Relaxed structures from a DFT study of an adlayer of CN on Si-terminated IrSi(011) (axes b < a < c)

They can include metastable forms and reference structures, such as a clean host or a free molecule. Learned potentials proposed many of the starting structures, and made any amorphous part.

A slab (CIr48NSi48), relaxed in rev-vdW-DF2 with the first 48 atoms held:
98
Lattice="13.176 0 0 -5.5698 11.9409 0 0 0 25" pbc="T T F"
Si 6.923 2.416 6
Si -0.296 2.818 6
Si 2.237 5.401 6
Si 8.194 5.803 6
Si -2.449 8.386 6
Si 3.507 8.788 6
Si 6.04 11.371 6
Si -1.179 11.774 6
Ir 0.398 0.6 6.788
Ir 4.62 2.107 6.788
Ir 8.888 3.585 6.788
Ir -0.066 5.092 6.788
Ir 4.201 6.571 6.788
Ir 8.423 8.078 6.788
Ir -0.485 9.556 6.788
Ir 3.737 11.063 6.788
Ir 6.696 0.194 7.05
Ir 10.963 1.672 7.05
Ir 2.009 3.179 7.05
Ir 6.277 4.657 7.05
Ir -2.677 6.164 7.05
Ir 1.59 7.643 7.05
Ir 5.812 9.15 7.05
Ir -3.096 10.628 7.05
Si 2.703 0.961 7.837
Si 8.66 1.364 7.837
Si 11.193 3.947 7.837
Si 3.973 4.349 7.837
Si 6.506 6.932 7.837
Si -0.713 7.334 7.837
Si 1.82 9.917 7.837
Si 7.777 10.319 7.837
Si 12.434 0.724 8.916
Si 5.215 1.126 8.916
Si 7.747 3.709 8.916
Si 0.528 4.111 8.916
Si 3.061 6.694 8.916
Si 9.018 7.096 8.916
Si -1.625 9.68 8.916
Si 4.331 10.082 8.916
Ir 10.131 0.415 9.704
Ir 1.222 1.894 9.704
Ir 5.444 3.401 9.704
Ir 9.712 4.879 9.704
Ir 0.758 6.386 9.704
Ir 5.025 7.864 9.704
Ir -3.929 9.371 9.704
Ir 0.339 10.849 9.704
Ir 7.526 1.505 9.918
Ir -1.376 2.977 9.915
Ir 2.846 4.49 9.92
Ir 7.112 5.965 9.917
Ir -1.854 7.47 9.917
Ir 2.433 8.949 9.857
Ir 6.643 10.461 9.921
Ir -2.255 11.938 9.915
Si 3.519 2.269 10.747
Si 9.507 2.659 10.749
Si 0.109 8.647 10.703
Si 2.626 11.223 10.749
Si -4.549 11.609 10.744
Si -1.196 5.269 10.755
Si 4.798 5.644 10.78
Si 7.317 8.243 10.758
Si 1.49 5.471 11.834
Si 0.116 2.149 11.881
Si 6.141 2.513 11.886
Si 8.618 5.165 11.889
Si 3.968 8.133 11.869
Si -3.207 8.461 11.902
Si -0.751 11.086 11.898
Si 5.272 11.479 11.887
Ir 1.669 7.858 12.374
Ir 6.855 0.294 12.614
Ir 10.983 1.879 12.612
Ir 2.179 3.272 12.571
Ir 6.236 4.901 12.557
Ir 5.976 9.26 12.628
Ir -3.053 10.806 12.581
Ir -2.49 6.265 12.668
Ir 4.21 1.35 12.819
Ir 8.362 2.917 12.798
Ir -0.461 4.349 12.765
Ir 8.004 7.331 12.83
Ir -0.955 8.801 12.814
Ir 3.333 10.315 12.816
Ir 7.509 11.845 12.812
Ir 3.628 5.879 13.253
Si 9.104 0.669 13.405
Si 1.879 1.061 13.424
Si 10.364 4.061 13.426
Si 8.244 9.615 13.42
Si 1.003 9.989 13.408
Si 4.42 3.633 13.451
Si 5.687 7.062 13.496
Si -0.169 6.603 13.556
C 2.192 6.222 14.52
N 1.088 6.404 14.974

A slab (CIr48NSi48), relaxed in rev-vdW-DF2 with the first 48 atoms held:
98
Lattice="13.176 0 0 -5.5698 11.9409 0 0 0 25" pbc="T T F"
Si 6.923 2.416 6
Si -0.296 2.818 6
Si 2.237 5.401 6
Si 8.194 5.803 6
Si -2.449 8.386 6
Si 3.507 8.788 6
Si 6.04 11.371 6
Si -1.179 11.774 6
Ir 0.398 0.6 6.788
Ir 4.62 2.107 6.788
Ir 8.888 3.585 6.788
Ir -0.066 5.092 6.788
Ir 4.201 6.571 6.788
Ir 8.423 8.078 6.788
Ir -0.485 9.556 6.788
Ir 3.737 11.063 6.788
Ir 6.696 0.194 7.05
Ir 10.963 1.672 7.05
Ir 2.009 3.179 7.05
Ir 6.277 4.657 7.05
Ir -2.677 6.164 7.05
Ir 1.59 7.643 7.05
Ir 5.812 9.15 7.05
Ir -3.096 10.628 7.05
Si 2.703 0.961 7.837
Si 8.66 1.364 7.837
Si 11.193 3.947 7.837
Si 3.973 4.349 7.837
Si 6.506 6.932 7.837
Si -0.713 7.334 7.837
Si 1.82 9.917 7.837
Si 7.777 10.319 7.837
Si 12.434 0.724 8.916
Si 5.215 1.126 8.916
Si 7.747 3.709 8.916
Si 0.528 4.111 8.916
Si 3.061 6.694 8.916
Si 9.018 7.096 8.916
Si -1.625 9.68 8.916
Si 4.331 10.082 8.916
Ir 10.131 0.415 9.704
Ir 1.222 1.894 9.704
Ir 5.444 3.401 9.704
Ir 9.712 4.879 9.704
Ir 0.758 6.386 9.704
Ir 5.025 7.864 9.704
Ir -3.929 9.371 9.704
Ir 0.339 10.849 9.704
Ir 7.519 1.503 9.903
Ir -1.374 2.975 9.892
Ir 2.836 4.489 9.911
Ir 7.114 5.96 9.909
Ir -1.848 7.473 9.913
Ir 2.424 8.941 9.906
Ir 6.638 10.462 9.904
Ir -2.26 11.932 9.911
Si 3.508 2.274 10.744
Si 9.507 2.649 10.726
Si -1.175 5.254 10.748
Si 4.817 5.637 10.742
Si 7.319 8.243 10.737
Si 2.632 11.23 10.73
Si -4.559 11.609 10.738
Si 0.129 8.624 10.752
Si 0.118 2.156 11.876
Si 6.132 2.495 11.876
Si 8.607 5.128 11.887
Si 1.454 5.493 11.888
Si 3.91 8.11 11.879
Si -3.223 8.471 11.886
Si -0.772 11.105 11.887
Si 5.221 11.479 11.92
Ir 10.985 1.873 12.53
Ir 6.862 0.282 12.554
Ir 2.165 3.28 12.598
Ir 6.299 4.837 12.575
Ir -2.527 6.253 12.597
Ir 1.605 7.832 12.593
Ir 5.967 9.248 12.562
Ir -3.082 10.815 12.58
Ir 4.199 1.353 12.804
Ir 8.365 2.857 12.765
Ir -0.486 4.339 12.81
Ir 3.695 5.874 12.807
Ir 8.006 7.324 12.802
Ir -0.994 8.869 12.817
Ir 3.314 10.298 12.759
Ir 7.482 11.847 12.793
Si 1.857 1.062 13.415
Si 4.42 3.636 13.415
Si 10.345 4.017 13.419
Si -0.274 6.622 13.411
Si 5.675 7.034 13.406
Si 8.213 9.611 13.402
Si 0.993 10.033 13.431
Si 9.093 0.653 13.585
C 9.335 0.541 15.418
N 9.489 0.464 16.572

A slab (CIr48NSi48), relaxed in rev-vdW-DF2 with the first 48 atoms held:
98
Lattice="13.176 0 0 -5.5698 11.9409 0 0 0 25" pbc="T T F"
Si 6.923 2.416 6
Si -0.296 2.818 6
Si 2.237 5.401 6
Si 8.194 5.803 6
Si -2.449 8.386 6
Si 3.507 8.788 6
Si 6.04 11.371 6
Si -1.179 11.774 6
Ir 0.398 0.6 6.788
Ir 4.62 2.107 6.788
Ir 8.888 3.585 6.788
Ir -0.066 5.092 6.788
Ir 4.201 6.571 6.788
Ir 8.423 8.078 6.788
Ir -0.485 9.556 6.788
Ir 3.737 11.063 6.788
Ir 6.696 0.194 7.05
Ir 10.963 1.672 7.05
Ir 2.009 3.179 7.05
Ir 6.277 4.657 7.05
Ir -2.677 6.164 7.05
Ir 1.59 7.643 7.05
Ir 5.812 9.15 7.05
Ir -3.096 10.628 7.05
Si 2.703 0.961 7.837
Si 8.66 1.364 7.837
Si 11.193 3.947 7.837
Si 3.973 4.349 7.837
Si 6.506 6.932 7.837
Si -0.713 7.334 7.837
Si 1.82 9.917 7.837
Si 7.777 10.319 7.837
Si 12.434 0.724 8.916
Si 5.215 1.126 8.916
Si 7.747 3.709 8.916
Si 0.528 4.111 8.916
Si 3.061 6.694 8.916
Si 9.018 7.096 8.916
Si -1.625 9.68 8.916
Si 4.331 10.082 8.916
Ir 10.131 0.415 9.704
Ir 1.222 1.894 9.704
Ir 5.444 3.401 9.704
Ir 9.712 4.879 9.704
Ir 0.758 6.386 9.704
Ir 5.025 7.864 9.704
Ir -3.929 9.371 9.704
Ir 0.339 10.849 9.704
Ir 7.519 1.517 9.9
Ir -1.379 2.971 9.904
Ir 2.833 4.486 9.908
Ir 7.11 5.955 9.904
Ir -1.847 7.471 9.91
Ir 6.637 10.456 9.901
Ir -2.262 11.927 9.909
Ir 2.453 8.986 9.999
Si 3.509 2.268 10.727
Si 9.505 2.649 10.737
Si -1.177 5.252 10.732
Si 4.815 5.619 10.729
Si 7.33 8.232 10.725
Si 2.624 11.28 10.713
Si -4.561 11.603 10.727
Si 0.133 8.61 10.756
Si 0.076 2.103 11.875
Si 6.115 2.443 11.872
Si 8.585 5.104 11.876
Si 1.423 5.45 11.887
Si 3.88 7.988 11.867
Si -3.249 8.436 11.879
Si -0.796 11.058 11.875
Si 5.19 11.419 11.87
Ir 5.949 9.172 12.517
Ir 6.872 0.229 12.551
Ir 10.933 1.81 12.562
Ir 2.141 3.224 12.566
Ir 6.272 4.793 12.555
Ir -2.539 6.223 12.576
Ir 1.559 7.752 12.625
Ir -3.114 10.781 12.567
Ir 4.178 1.298 12.773
Ir 8.335 2.867 12.784
Ir -0.52 4.281 12.777
Ir 3.668 5.804 12.796
Ir 7.989 7.28 12.789
Ir -1.026 8.826 12.801
Ir 3.276 10.128 12.762
Ir 7.442 11.797 12.767
Si 1.824 1.018 13.402
Si 4.401 3.57 13.409
Si 10.328 4.005 13.411
Si -0.302 6.558 13.426
Si 5.659 6.968 13.411
Si 8.185 9.569 13.389
Si 0.93 9.99 13.435
Si 9.034 0.721 13.576
C 3.741 10.774 14.532
N 3.871 11.78 15.206

A slab (CIr48NSi48), relaxed in rev-vdW-DF2 with the first 48 atoms held:
98
Lattice="13.176 0 0 -5.5698 11.9409 0 0 0 25" pbc="T T F"
Si 6.923 2.416 6
Si -0.296 2.818 6
Si 2.237 5.401 6
Si 8.194 5.803 6
Si -2.449 8.386 6
Si 3.507 8.788 6
Si 6.04 11.371 6
Si -1.179 11.774 6
Ir 0.398 0.6 6.788
Ir 4.62 2.107 6.788
Ir 8.888 3.585 6.788
Ir -0.066 5.092 6.788
Ir 4.201 6.571 6.788
Ir 8.423 8.078 6.788
Ir -0.485 9.556 6.788
Ir 3.737 11.063 6.788
Ir 6.696 0.194 7.05
Ir 10.963 1.672 7.05
Ir 2.009 3.179 7.05
Ir 6.277 4.657 7.05
Ir -2.677 6.164 7.05
Ir 1.59 7.643 7.05
Ir 5.812 9.15 7.05
Ir -3.096 10.628 7.05
Si 2.703 0.961 7.837
Si 8.66 1.364 7.837
Si 11.193 3.947 7.837
Si 3.973 4.349 7.837
Si 6.506 6.932 7.837
Si -0.713 7.334 7.837
Si 1.82 9.917 7.837
Si 7.777 10.319 7.837
Si 12.434 0.724 8.916
Si 5.215 1.126 8.916
Si 7.747 3.709 8.916
Si 0.528 4.111 8.916
Si 3.061 6.694 8.916
Si 9.018 7.096 8.916
Si -1.625 9.68 8.916
Si 4.331 10.082 8.916
Ir 10.131 0.415 9.704
Ir 1.222 1.894 9.704
Ir 5.444 3.401 9.704
Ir 9.712 4.879 9.704
Ir 0.758 6.386 9.704
Ir 5.025 7.864 9.704
Ir -3.929 9.371 9.704
Ir 0.339 10.849 9.704
Ir 7.527 1.505 9.915
Ir -1.376 2.978 9.913
Ir 2.839 4.49 9.912
Ir 7.113 5.964 9.916
Ir -1.847 7.475 9.912
Ir 2.437 8.95 9.91
Ir -2.256 11.931 9.913
Ir 6.64 10.454 9.993
Si -1.172 5.256 10.746
Si 4.832 5.634 10.738
Si 7.309 8.243 10.749
Si 0.139 8.624 10.737
Si 2.632 11.232 10.741
Si -4.526 11.61 10.744
Si 3.515 2.275 10.751
Si 9.512 2.652 10.755
Si 0.125 2.16 11.888
Si 6.153 2.498 11.887
Si 8.605 5.14 11.88
Si 1.461 5.491 11.882
Si 3.982 8.116 11.886
Si -3.224 8.486 11.872
Si -0.752 11.11 11.881
Si 5.266 11.502 11.874
Ir 6.862 0.294 12.597
Ir 11.003 1.874 12.616
Ir 2.178 3.289 12.603
Ir 6.31 4.812 12.602
Ir -2.526 6.28 12.58
Ir 1.639 7.834 12.564
Ir -3.046 10.811 12.605
Ir 4.207 1.35 12.81
Ir 8.396 2.893 12.82
Ir -0.48 4.354 12.816
Ir 3.714 5.874 12.771
Ir 7.969 7.33 12.792
Ir -0.977 8.858 12.803
Ir 5.935 9.334 12.792
Ir 3.316 10.329 12.806
Ir 7.524 11.846 12.787
Si 9.111 0.665 13.423
Si 1.873 1.071 13.416
Si 4.426 3.628 13.424
Si 10.362 4.07 13.421
Si -0.254 6.634 13.406
Si 8.293 9.597 13.438
Si 0.993 10.017 13.414
Si 5.701 6.889 13.611
C 5.499 8.732 14.569
N 5.346 7.787 15.312

A slab (C4Ir48N4Si48), relaxed in rev-vdW-DF2 with the first 48 atoms held:
104
Lattice="13.176 0 0 -5.5698 11.9409 0 0 0 25" pbc="T T F"
Si 6.923 2.416 6
Si -0.296 2.818 6
Si 2.237 5.401 6
Si 8.194 5.803 6
Si -2.449 8.386 6
Si 3.507 8.788 6
Si 6.04 11.371 6
Si -1.179 11.774 6
Ir 0.398 0.6 6.788
Ir 4.62 2.107 6.788
Ir 8.888 3.585 6.788
Ir -0.066 5.092 6.788
Ir 4.201 6.571 6.788
Ir 8.423 8.078 6.788
Ir -0.485 9.556 6.788
Ir 3.737 11.063 6.788
Ir 6.696 0.194 7.05
Ir 10.963 1.672 7.05
Ir 2.009 3.179 7.05
Ir 6.277 4.657 7.05
Ir -2.677 6.164 7.05
Ir 1.59 7.643 7.05
Ir 5.812 9.15 7.05
Ir -3.096 10.628 7.05
Si 2.703 0.961 7.837
Si 8.66 1.364 7.837
Si 11.193 3.947 7.837
Si 3.973 4.349 7.837
Si 6.506 6.932 7.837
Si -0.713 7.334 7.837
Si 1.82 9.917 7.837
Si 7.777 10.319 7.837
Si 12.434 0.724 8.916
Si 5.215 1.126 8.916
Si 7.747 3.709 8.916
Si 0.528 4.111 8.916
Si 3.061 6.694 8.916
Si 9.018 7.096 8.916
Si -1.625 9.68 8.916
Si 4.331 10.082 8.916
Ir 10.131 0.415 9.704
Ir 1.222 1.894 9.704
Ir 5.444 3.401 9.704
Ir 9.712 4.879 9.704
Ir 0.758 6.386 9.704
Ir 5.025 7.864 9.704
Ir -3.929 9.371 9.704
Ir 0.339 10.849 9.704
Ir 3.318 0.002 9.875
Ir 7.534 1.502 9.937
Ir -1.368 2.988 9.875
Ir 2.848 4.487 9.937
Ir 7.122 5.973 9.876
Ir -1.839 7.472 9.937
Ir 2.435 8.958 9.876
Ir 6.651 10.458 9.937
Si 3.5 2.272 10.776
Si 9.466 2.687 10.756
Si -1.187 5.257 10.776
Si 4.78 5.672 10.756
Si 7.303 8.242 10.776
Si 0.094 8.657 10.756
Si 2.616 11.227 10.776
Si -4.592 11.643 10.756
Si 0.176 2.172 11.889
Si 6.2 2.502 11.855
Si 8.666 5.157 11.889
Si 1.514 5.487 11.855
Si 3.98 8.142 11.889
Si -3.173 8.472 11.855
Si -0.707 11.127 11.889
Si 5.318 11.458 11.855
Ir 10.992 1.956 12.41
Ir 6.306 4.941 12.41
Ir 1.62 7.926 12.41
Ir -3.067 10.911 12.41
Ir 6.89 0.285 12.668
Ir 2.204 3.271 12.668
Ir -2.482 6.256 12.669
Ir 6.007 9.241 12.668
Ir 4.244 1.38 12.807
Ir -0.443 4.365 12.807
Ir 8.047 7.351 12.808
Ir 3.361 10.336 12.807
Ir 8.342 2.84 13.217
Ir 3.656 5.825 13.217
Ir -1.03 8.81 13.216
Ir 7.459 11.795 13.217
Si 1.916 1.06 13.485
Si 10.406 4.045 13.486
Si 5.719 7.031 13.485
Si 1.033 10.016 13.485
Si 9.287 0.635 13.642
Si 4.6 3.619 13.642
Si -0.086 6.605 13.642
Si 8.404 9.59 13.642
C 11.637 0.162 14.54
C 6.95 3.149 14.539
C 2.263 6.132 14.538
C -2.423 9.117 14.538
N 10.548 0.336 15.031
N 5.861 3.323 15.031
N 1.175 6.305 15.03
N -3.511 9.29 15.03

A slab (C4Ir48N4Si48), relaxed in rev-vdW-DF2 with the first 48 atoms held:
104
Lattice="13.176 0 0 -5.5698 11.9409 0 0 0 25" pbc="T T F"
Si 6.923 2.416 6
Si -0.296 2.818 6
Si 2.237 5.401 6
Si 8.194 5.803 6
Si -2.449 8.386 6
Si 3.507 8.788 6
Si 6.04 11.371 6
Si -1.179 11.774 6
Ir 0.398 0.6 6.788
Ir 4.62 2.107 6.788
Ir 8.888 3.585 6.788
Ir -0.066 5.092 6.788
Ir 4.201 6.571 6.788
Ir 8.423 8.078 6.788
Ir -0.485 9.556 6.788
Ir 3.737 11.063 6.788
Ir 6.696 0.194 7.05
Ir 10.963 1.672 7.05
Ir 2.009 3.179 7.05
Ir 6.277 4.657 7.05
Ir -2.677 6.164 7.05
Ir 1.59 7.643 7.05
Ir 5.812 9.15 7.05
Ir -3.096 10.628 7.05
Si 2.703 0.961 7.837
Si 8.66 1.364 7.837
Si 11.193 3.947 7.837
Si 3.973 4.349 7.837
Si 6.506 6.932 7.837
Si -0.713 7.334 7.837
Si 1.82 9.917 7.837
Si 7.777 10.319 7.837
Si 12.434 0.724 8.916
Si 5.215 1.126 8.916
Si 7.747 3.709 8.916
Si 0.528 4.111 8.916
Si 3.061 6.694 8.916
Si 9.018 7.096 8.916
Si -1.625 9.68 8.916
Si 4.331 10.082 8.916
Ir 10.131 0.415 9.704
Ir 1.222 1.894 9.704
Ir 5.444 3.401 9.704
Ir 9.712 4.879 9.704
Ir 0.758 6.386 9.704
Ir 5.025 7.864 9.704
Ir -3.929 9.371 9.704
Ir 0.339 10.849 9.704
Ir 7.532 1.495 9.928
Ir -1.369 2.988 9.876
Ir 2.834 4.484 9.925
Ir 7.121 5.965 9.858
Ir -1.835 7.476 9.934
Ir 2.437 8.957 9.919
Ir -2.255 11.934 9.871
Ir 6.641 10.443 9.989
Si 4.812 5.655 10.694
Si 3.489 2.276 10.764
Si 9.467 2.678 10.755
Si -1.17 5.247 10.764
Si 7.305 8.234 10.759
Si 0.12 8.636 10.784
Si 2.626 11.226 10.77
Si -4.588 11.645 10.751
Si 6.207 2.457 11.842
Si -3.184 8.487 11.838
Si 5.308 11.472 11.843
Si 0.18 2.175 11.9
Si 8.668 5.127 11.872
Si 1.488 5.483 11.905
Si 3.989 8.105 11.9
Si -0.712 11.111 11.879
Ir 10.989 1.952 12.409
Ir 6.375 4.827 12.377
Ir -3.079 10.907 12.409
Ir 1.6 7.879 12.546
Ir 6.895 0.268 12.643
Ir -2.515 6.267 12.612
Ir 2.214 3.285 12.706
Ir 4.235 1.349 12.77
Ir -0.472 4.35 12.85
Ir 3.754 5.809 12.78
Ir 8.016 7.328 12.771
Ir 5.973 9.295 12.798
Ir 3.35 10.334 12.811
Ir 8.359 2.813 13.246
Ir -1.059 8.869 13.226
Ir 7.478 11.825 13.2
Si -0.233 6.632 13.443
Si 1.918 1.076 13.489
Si 10.386 4.049 13.505
Si 1.03 10.026 13.494
Si 4.559 3.594 13.564
Si 5.739 6.847 13.56
Si 8.408 9.583 13.62
Si 9.289 0.624 13.659
C 11.661 0.198 14.53
C 6.921 3.154 14.517
C 5.549 8.664 14.576
C -2.46 9.131 14.553
N 10.573 0.352 15.03
N 5.817 3.348 14.969
N -3.558 9.268 15.035
N 5.418 7.701 15.297

A slab (C4Ir48N4Si48), relaxed in rev-vdW-DF2 with the first 48 atoms held:
104
Lattice="13.176 0 0 -5.5698 11.9409 0 0 0 25" pbc="T T F"
Si 6.923 2.416 6
Si -0.296 2.818 6
Si 2.237 5.401 6
Si 8.194 5.803 6
Si -2.449 8.386 6
Si 3.507 8.788 6
Si 6.04 11.371 6
Si -1.179 11.774 6
Ir 0.398 0.6 6.788
Ir 4.62 2.107 6.788
Ir 8.888 3.585 6.788
Ir -0.066 5.092 6.788
Ir 4.201 6.571 6.788
Ir 8.423 8.078 6.788
Ir -0.485 9.556 6.788
Ir 3.737 11.063 6.788
Ir 6.696 0.194 7.05
Ir 10.963 1.672 7.05
Ir 2.009 3.179 7.05
Ir 6.277 4.657 7.05
Ir -2.677 6.164 7.05
Ir 1.59 7.643 7.05
Ir 5.812 9.15 7.05
Ir -3.096 10.628 7.05
Si 2.703 0.961 7.837
Si 8.66 1.364 7.837
Si 11.193 3.947 7.837
Si 3.973 4.349 7.837
Si 6.506 6.932 7.837
Si -0.713 7.334 7.837
Si 1.82 9.917 7.837
Si 7.777 10.319 7.837
Si 12.434 0.724 8.916
Si 5.215 1.126 8.916
Si 7.747 3.709 8.916
Si 0.528 4.111 8.916
Si 3.061 6.694 8.916
Si 9.018 7.096 8.916
Si -1.625 9.68 8.916
Si 4.331 10.082 8.916
Ir 10.131 0.415 9.704
Ir 1.222 1.894 9.704
Ir 5.444 3.401 9.704
Ir 9.712 4.879 9.704
Ir 0.758 6.386 9.704
Ir 5.025 7.864 9.704
Ir -3.929 9.371 9.704
Ir 0.339 10.849 9.704
Ir 3.32 0.005 9.875
Ir 7.545 1.512 9.934
Ir -1.377 2.976 9.914
Ir 2.845 4.486 9.931
Ir 7.123 5.968 9.876
Ir 2.431 8.951 9.868
Ir 6.642 10.454 9.927
Ir -1.849 7.453 9.978
Si 4.777 5.673 10.746
Si -4.569 11.637 10.718
Si 3.491 2.276 10.769
Si 9.496 2.667 10.787
Si -1.18 5.25 10.774
Si 7.295 8.247 10.76
Si 0.098 8.648 10.754
Si 2.64 11.215 10.761
Si 6.15 2.511 11.829
Si 1.505 5.481 11.847
Si -3.169 8.473 11.83
Si 0.147 2.159 11.902
Si 8.699 5.127 11.89
Si 3.982 8.134 11.889
Si -0.696 11.112 11.884
Si 5.307 11.454 11.908
Ir 6.291 4.949 12.404
Ir 1.627 7.913 12.4
Ir -2.995 10.851 12.406
Ir 6.882 0.298 12.615
Ir 10.979 1.872 12.574
Ir 2.189 3.276 12.639
Ir 6.008 9.245 12.697
Ir 4.237 1.374 12.797
Ir -0.477 4.361 12.801
Ir -2.512 6.323 12.794
Ir 8.03 7.341 12.779
Ir 3.344 10.306 12.845
Ir 7.55 11.794 12.825
Ir 8.325 2.898 13.091
Ir 3.655 5.827 13.206
Ir -0.981 8.824 13.234
Si 9.145 0.649 13.44
Si 1.897 1.056 13.431
Si 5.709 7.035 13.486
Si 1.039 10.026 13.493
Si 4.574 3.618 13.623
Si -0.043 6.599 13.647
Si 8.348 9.595 13.559
Si 10.442 3.929 13.668
C 6.976 3.211 14.493
C 2.273 6.115 14.54
C -2.417 9.211 14.495
C 10.27 5.781 14.613
N -3.523 9.416 14.936
N 5.886 3.378 14.982
N 1.187 6.279 15.044
N 10.174 4.854 15.383

A slab (C4Ir48N4Si48), relaxed in rev-vdW-DF2 with the first 48 atoms held:
104
Lattice="13.176 0 0 -5.5698 11.9409 0 0 0 25" pbc="T T F"
Si 6.923 2.416 6
Si -0.296 2.818 6
Si 2.237 5.401 6
Si 8.194 5.803 6
Si -2.449 8.386 6
Si 3.507 8.788 6
Si 6.04 11.371 6
Si -1.179 11.774 6
Ir 0.398 0.6 6.788
Ir 4.62 2.107 6.788
Ir 8.888 3.585 6.788
Ir -0.066 5.092 6.788
Ir 4.201 6.571 6.788
Ir 8.423 8.078 6.788
Ir -0.485 9.556 6.788
Ir 3.737 11.063 6.788
Ir 6.696 0.194 7.05
Ir 10.963 1.672 7.05
Ir 2.009 3.179 7.05
Ir 6.277 4.657 7.05
Ir -2.677 6.164 7.05
Ir 1.59 7.643 7.05
Ir 5.812 9.15 7.05
Ir -3.096 10.628 7.05
Si 2.703 0.961 7.837
Si 8.66 1.364 7.837
Si 11.193 3.947 7.837
Si 3.973 4.349 7.837
Si 6.506 6.932 7.837
Si -0.713 7.334 7.837
Si 1.82 9.917 7.837
Si 7.777 10.319 7.837
Si 12.434 0.724 8.916
Si 5.215 1.126 8.916
Si 7.747 3.709 8.916
Si 0.528 4.111 8.916
Si 3.061 6.694 8.916
Si 9.018 7.096 8.916
Si -1.625 9.68 8.916
Si 4.331 10.082 8.916
Ir 10.131 0.415 9.704
Ir 1.222 1.894 9.704
Ir 5.444 3.401 9.704
Ir 9.712 4.879 9.704
Ir 0.758 6.386 9.704
Ir 5.025 7.864 9.704
Ir -3.929 9.371 9.704
Ir 0.339 10.849 9.704
Ir 3.314 0.005 9.932
Ir 7.537 1.507 9.935
Ir -1.371 2.982 9.883
Ir 2.845 4.488 9.929
Ir 7.118 5.978 9.886
Ir -1.848 7.476 9.89
Ir 2.436 8.956 9.867
Ir 6.655 10.461 9.935
Si 9.473 2.683 10.75
Si -1.169 5.261 10.736
Si 0.112 8.65 10.724
Si 3.499 2.279 10.774
Si 4.776 5.667 10.752
Si 7.341 8.217 10.812
Si 2.622 11.229 10.761
Si -4.576 11.623 10.807
Si 6.161 2.483 11.842
Si 8.621 5.172 11.847
Si 1.492 5.469 11.848
Si 5.33 11.485 11.848
Si 0.141 2.191 11.891
Si 4 8.108 11.886
Si -3.207 8.528 11.888
Si -0.74 11.114 11.911
Ir 10.958 1.966 12.447
Ir 6.285 4.935 12.405
Ir 1.69 7.868 12.4
Ir -2.486 6.319 12.509
Ir 6.895 0.272 12.643
Ir 2.182 3.285 12.643
Ir 6.049 9.223 12.589
Ir -3.108 10.876 12.593
Ir 4.22 1.38 12.816
Ir -0.514 4.374 12.8
Ir -0.959 8.822 12.834
Ir 3.392 10.311 12.767
Ir 8.326 2.849 13.101
Ir 3.678 5.819 13.237
Ir 8.039 7.304 13.254
Ir 7.426 11.864 13.26
Si 1.037 9.996 13.41
Si 1.893 1.106 13.503
Si 8.259 9.648 13.543
Si 9.24 0.628 13.597
Si 10.321 4.14 13.596
Si -0.127 6.614 13.557
Si 5.699 7.035 13.561
Si 4.58 3.612 13.652
C 6.984 3.173 14.482
C 2.242 6.185 14.503
C 11.575 0.215 14.565
C 8.992 6.19 14.556
N 10.471 0.365 15.028
N 5.91 3.37 14.994
N 9.664 5.3 15.015
N 1.145 6.391 14.967
